Relaxed structures: P-3m1 MgO2H2(0001) on R-3c Ga2O3(0001)

7 cells of MgO2H2(0001) on 3 of Ga2O3(0001), with [5-4-10] along [10-10]; the film is strained by +4.6% and +4.6% in the plane and −1.7% along its normal. The learned potential PET-MAD placed the film on the substrate, for up to three pairs of terminations. DFT then relaxed up to 6 Å on each side of the interface, with the rest of the substrate held and the rest of the film rigid, and the same atoms of each slab alone.

The interface (48 Ga, 56 H, 28 Mg and 128 O atoms), relaxed in r2SCAN+rVV10:
260
Lattice="0 8.6351 0 -7.4782 -4.3175 0 0 0 48" pbc="T T F"
Ga -2.493 -1.439 6.516
Ga -4.986 2.878 6.516
Ga 0 2.878 6.516
O -5.712 -1.377 6.65
O -3.219 2.94 6.65
O -0.726 7.258 6.65
O -3.431 0.06 6.651
O -5.817 1.317 6.651
O -0.831 1.317 6.651
O -5.924 4.377 6.651
O -0.939 4.377 6.651
O -3.324 5.635 6.651
Ga -4.987 -2.879 7.54
Ga -2.494 1.438 7.54
Ga -0.001 5.756 7.54
Ga -4.986 0 7.893
Ga -0.001 0 7.893
Ga -2.493 4.318 7.893
O -6.526 -2.884 8.891
O -4.22 -1.541 8.889
O -6.703 0.106 8.889
O -1.718 0.107 8.889
O -4.033 1.434 8.891
O -6.713 2.776 8.889
O -1.727 2.776 8.889
O -4.21 4.424 8.889
O -1.54 5.751 8.891
Ga -2.494 -1.439 9.746
Ga -4.986 2.879 9.746
Ga -0.001 2.879 9.746
Ga -4.986 -2.878 10.309
Ga -2.493 1.44 10.309
Ga 0 5.757 10.309
O -5.966 -1.439 11.14
O -3.249 -0.129 11.14
O -5.742 1.568 11.14
O -0.756 1.568 11.14
O -3.473 2.878 11.14
O -5.742 4.188 11.14
O -0.756 4.188 11.14
O -3.249 5.886 11.14
O -0.98 7.196 11.14
Ga -4.986 0 11.964
Ga 0 0 11.964
Ga -2.493 4.318 11.964
Ga -2.493 -1.439 12.553
Ga -4.986 2.878 12.553
Ga 0 2.878 12.553
O -6.722 -3.008 13.377
O -4.229 -1.31 13.377
O -6.498 0 13.377
O -1.513 0 13.377
O -4.229 1.31 13.377
O -6.722 3.008 13.377
O -1.736 3.008 13.377
O -4.005 4.318 13.377
O -1.736 5.628 13.377
Ga -4.986 -2.878 14.201
Ga -2.493 1.439 14.201
Ga 0 5.757 14.201
Ga -4.986 0 14.79
Ga 0 0 14.79
Ga -2.493 4.318 14.79
O -5.742 -1.568 15.614
O -3.249 0.129 15.614
O -5.966 1.439 15.614
O -0.98 1.439 15.614
O -3.249 2.749 15.614
O -5.742 4.447 15.614
O -0.756 4.447 15.614
O -3.473 5.757 15.614
O -0.756 7.067 15.614
Ga -2.493 -1.439 16.438
Ga -4.986 2.878 16.438
Ga 0 2.878 16.438
Ga -4.986 -2.878 17.026
Ga -2.493 1.439 17.026
Ga 0 5.757 17.026
O -6.724 -2.754 17.845
O -3.999 -1.446 17.834
O -1.736 -0.131 17.836
O -4.242 1.556 17.845
O -6.499 2.888 17.838
O -4.215 4.182 17.84
O -1.733 5.888 17.844
O -6.717 -0.119 17.855
O -1.524 2.89 17.859
Ga -4.973 -0.026 18.661
Ga -0.01 0.001 18.66
Ga -2.49 4.339 18.681
Ga -4.982 2.871 19.191
Ga -0.011 2.887 19.267
Ga -2.486 7.198 19.269
O -5.742 -1.315 20.05
O -3.457 0.014 20.065
O -0.788 1.316 20.057
O -3.29 2.966 20.146
O -5.904 4.297 20.104
O -0.965 4.342 20.105
O -3.263 5.633 20.081
O -0.753 7.298 20.088
O -5.765 1.39 20.165
Ga -4.98 -2.861 21.055
Ga -2.477 1.422 21.085
Ga -0.029 5.762 21.127
Ga -5.001 -0.025 21.417
Ga -0.023 0.015 21.408
Ga -2.459 4.333 21.458
Ga -4.981 2.854 22.139
O -6.539 -2.927 22.231
O -4.266 -1.514 22.286
O -6.657 0.115 22.349
O -1.661 0.125 22.329
O -4.041 1.35 22.332
O -1.73 2.823 22.341
O -4.146 4.429 22.332
O -6.759 2.843 22.357
O -1.585 5.744 22.385
Ga -7.456 -1.457 22.814
Ga -2.521 -1.381 22.817
H -5.717 0.959 24.025
H -2.379 1.758 23.98
H -7.466 3.355 24.04
H -1.256 5.014 24.034
H -4.341 4.442 24.073
H -6.275 -2.587 24.219
H -4.066 -1.502 24.262
O -6.883 -1.949 24.641
O -3.199 -1.327 24.678
O -2.358 1.721 24.948
O -5.552 1.067 24.973
O -4.473 4.285 25.032
O -1.222 4.787 24.983
O -0.174 7.82 24.985
Mg -3.738 0.526 25.831
Mg -0.636 1.036 25.85
Mg -6.954 -0.132 25.922
Mg -5.88 2.912 25.924
Mg -2.637 3.537 25.875
Mg -1.504 6.588 25.995
Mg -4.718 5.834 26.273
O -5.123 -0.886 26.821
O -2.005 -0.196 26.914
O -0.85 2.901 26.925
O -7.256 1.666 27.042
O -4.103 2.322 26.953
O -6.287 4.794 26.98
O -2.936 5.397 27.047
H -5.098 -0.805 27.782
H -2.011 -0.134 27.874
H -4.099 2.311 27.915
H -0.86 2.865 27.886
H -6.413 4.789 27.935
H -7.251 1.667 28.003
H -2.853 5.36 28.006
H -6.584 -2.005 28.512
H -3.315 -1.421 28.513
H -5.499 1.089 28.512
H -2.316 1.699 28.512
H -4.455 4.116 28.513
H -1.158 4.715 28.514
H -0.198 7.795 28.513
O -6.568 -2.03 29.474
O -3.363 -1.413 29.474
O -5.499 1.054 29.474
O -2.294 1.67 29.474
O -4.431 4.138 29.474
O -1.226 4.754 29.474
O -0.158 7.838 29.474
Mg -4.787 -2.647 30.478
Mg -6.924 -0.18 30.478
Mg -3.719 0.437 30.478
Mg -0.514 1.054 30.478
Mg -5.855 2.904 30.478
Mg -2.65 3.521 30.478
Mg -1.582 6.605 30.478
O -5.144 -0.797 31.481
O -1.939 -0.18 31.481
O -7.28 1.67 31.481
O -4.075 2.287 31.481
O -0.87 2.904 31.481
O -6.212 4.754 31.481
O -3.007 5.371 31.481
H -5.143 -0.797 32.448
H -1.938 -0.18 32.448
H -7.279 1.671 32.448
H -4.074 2.287 32.448
H -0.87 2.904 32.448
H -6.211 4.755 32.448
H -3.006 5.371 32.448
H -6.566 -2.03 33.005
H -3.361 -1.413 33.005
H -5.498 1.054 33.005
H -2.293 1.671 33.005
H -4.429 4.138 33.005
H -1.224 4.755 33.005
H -0.156 7.839 33.005
O -6.568 -2.03 33.972
O -3.363 -1.413 33.972
O -5.499 1.054 33.972
O -2.294 1.67 33.972
O -4.431 4.138 33.972
O -1.226 4.754 33.972
O -0.158 7.838 33.972
Mg -4.787 -2.647 34.976
Mg -6.924 -0.18 34.976
Mg -3.719 0.437 34.976
Mg -0.514 1.054 34.976
Mg -5.855 2.904 34.976
Mg -2.65 3.521 34.976
Mg -1.582 6.605 34.976
O -5.144 -0.797 35.979
O -1.939 -0.18 35.979
O -7.28 1.67 35.979
O -4.075 2.287 35.979
O -0.87 2.904 35.979
O -6.212 4.754 35.979
O -3.007 5.371 35.979
H -5.143 -0.797 36.946
H -1.938 -0.18 36.946
H -7.279 1.671 36.946
H -4.074 2.287 36.946
H -0.87 2.904 36.946
H -6.211 4.755 36.946
H -3.006 5.371 36.946
H -6.564 -2.035 37.57
H -3.36 -1.418 37.57
H -5.496 1.049 37.57
H -2.291 1.666 37.57
H -4.428 4.133 37.57
H -1.223 4.75 37.57
H -0.155 7.834 37.57
O -6.567 -2.039 38.531
O -3.362 -1.422 38.531
O -5.498 1.045 38.531
O -2.293 1.662 38.531
O -4.43 4.129 38.531
O -1.225 4.746 38.531
O -0.157 7.83 38.531
Mg -4.786 -2.652 39.543
Mg -6.923 -0.185 39.543
Mg -3.718 0.431 39.543
Mg -0.513 1.048 39.543
Mg -5.854 2.899 39.543
Mg -2.649 3.516 39.543
Mg -1.581 6.599 39.543
O -5.142 -0.803 40.53
O -1.937 -0.186 40.53
O -7.278 1.664 40.53
O -4.074 2.281 40.53
O -0.869 2.898 40.53
O -6.21 4.748 40.53
O -3.005 5.365 40.53
H -5.14 -0.807 41.487
H -1.935 -0.19 41.487
H -7.276 1.66 41.487
H -4.072 2.277 41.487
H -0.867 2.894 41.487
H -6.208 4.744 41.487
H -3.003 5.361 41.487

The strained slab of P-3m1 MgO2H2(0001) alone (56 H, 28 Mg and 56 O atoms), relaxed in r2SCAN+rVV10:
140
Lattice="0 8.6351 0 -7.4782 -4.3175 0 0 0 30.72" pbc="T T F"
H -6.563 -2.036 6.601
H -3.358 -1.419 6.602
H -5.495 1.048 6.602
H -2.29 1.665 6.602
H -4.426 4.132 6.602
H -1.221 4.749 6.601
H -0.153 7.833 6.601
O -6.564 -2.034 7.559
O -3.359 -1.417 7.56
O -5.495 1.05 7.56
O -2.29 1.667 7.56
O -4.427 4.134 7.559
O -1.222 4.751 7.559
O -0.154 7.835 7.559
Mg -4.783 -2.651 8.558
Mg -6.92 -0.183 8.558
Mg -3.715 0.433 8.558
Mg -0.51 1.05 8.558
Mg -5.852 2.901 8.558
Mg -2.647 3.517 8.558
Mg -1.578 6.601 8.558
O -5.139 -0.8 9.567
O -1.934 -0.183 9.567
O -7.276 1.667 9.567
O -4.071 2.284 9.567
O -0.866 2.901 9.567
O -6.208 4.751 9.567
O -3.003 5.368 9.567
H -5.141 -0.8 10.53
H -1.936 -0.183 10.529
H -7.278 1.667 10.529
H -4.073 2.284 10.529
H -0.868 2.901 10.529
H -6.209 4.752 10.53
H -3.004 5.368 10.529
H -6.567 -2.031 11.145
H -3.362 -1.415 11.145
H -5.499 1.053 11.145
H -2.294 1.669 11.145
H -4.43 4.137 11.145
H -1.226 4.753 11.145
H -0.157 7.837 11.145
O -6.567 -2.031 12.108
O -3.362 -1.414 12.108
O -5.498 1.053 12.108
O -2.293 1.67 12.108
O -4.43 4.137 12.108
O -1.225 4.754 12.108
O -0.157 7.838 12.108
Mg -4.786 -2.647 13.111
Mg -6.923 -0.18 13.111
Mg -3.718 0.437 13.111
Mg -0.513 1.054 13.111
Mg -5.854 2.904 13.111
Mg -2.649 3.521 13.111
Mg -1.581 6.605 13.111
O -5.143 -0.797 14.114
O -1.938 -0.181 14.114
O -7.279 1.67 14.114
O -4.074 2.287 14.114
O -0.869 2.904 14.114
O -6.211 4.754 14.114
O -3.006 5.371 14.114
H -5.142 -0.797 15.081
H -1.937 -0.18 15.081
H -7.278 1.67 15.081
H -4.073 2.287 15.081
H -0.869 2.904 15.081
H -6.21 4.754 15.081
H -3.005 5.371 15.081
H -6.565 -2.03 15.639
H -3.36 -1.413 15.639
H -5.497 1.054 15.639
H -2.292 1.671 15.639
H -4.428 4.138 15.639
H -1.223 4.755 15.639
H -0.155 7.838 15.639
O -6.567 -2.031 16.606
O -3.362 -1.414 16.606
O -5.498 1.053 16.606
O -2.293 1.67 16.606
O -4.43 4.137 16.606
O -1.225 4.754 16.606
O -0.157 7.838 16.606
Mg -4.786 -2.647 17.609
Mg -6.923 -0.18 17.609
Mg -3.718 0.437 17.609
Mg -0.513 1.054 17.609
Mg -5.854 2.904 17.609
Mg -2.649 3.521 17.609
Mg -1.581 6.605 17.609
O -5.143 -0.797 18.612
O -1.938 -0.181 18.612
O -7.279 1.67 18.612
O -4.074 2.287 18.612
O -0.869 2.904 18.612
O -6.211 4.754 18.612
O -3.006 5.371 18.612
H -5.142 -0.797 19.579
H -1.937 -0.18 19.579
H -7.278 1.67 19.579
H -4.073 2.287 19.579
H -0.869 2.904 19.579
H -6.21 4.754 19.579
H -3.005 5.371 19.579
H -6.564 -2.035 20.203
H -3.359 -1.418 20.203
H -5.495 1.049 20.203
H -2.29 1.666 20.203
H -4.427 4.133 20.203
H -1.222 4.75 20.203
H -0.154 7.834 20.203
O -6.566 -2.039 21.164
O -3.361 -1.422 21.164
O -5.497 1.045 21.164
O -2.292 1.662 21.164
O -4.429 4.129 21.164
O -1.224 4.746 21.164
O -0.156 7.83 21.164
Mg -4.785 -2.653 22.176
Mg -6.922 -0.186 22.176
Mg -3.717 0.431 22.176
Mg -0.512 1.048 22.176
Mg -5.853 2.898 22.176
Mg -2.648 3.515 22.176
Mg -1.58 6.599 22.176
O -5.141 -0.803 23.163
O -1.936 -0.186 23.163
O -7.277 1.664 23.163
O -4.072 2.281 23.163
O -0.868 2.898 23.163
O -6.209 4.748 23.163
O -3.004 5.365 23.163
H -5.139 -0.807 24.12
H -1.934 -0.191 24.12
H -7.275 1.66 24.12
H -4.071 2.277 24.12
H -0.866 2.893 24.12
H -6.207 4.744 24.12
H -3.002 5.361 24.12
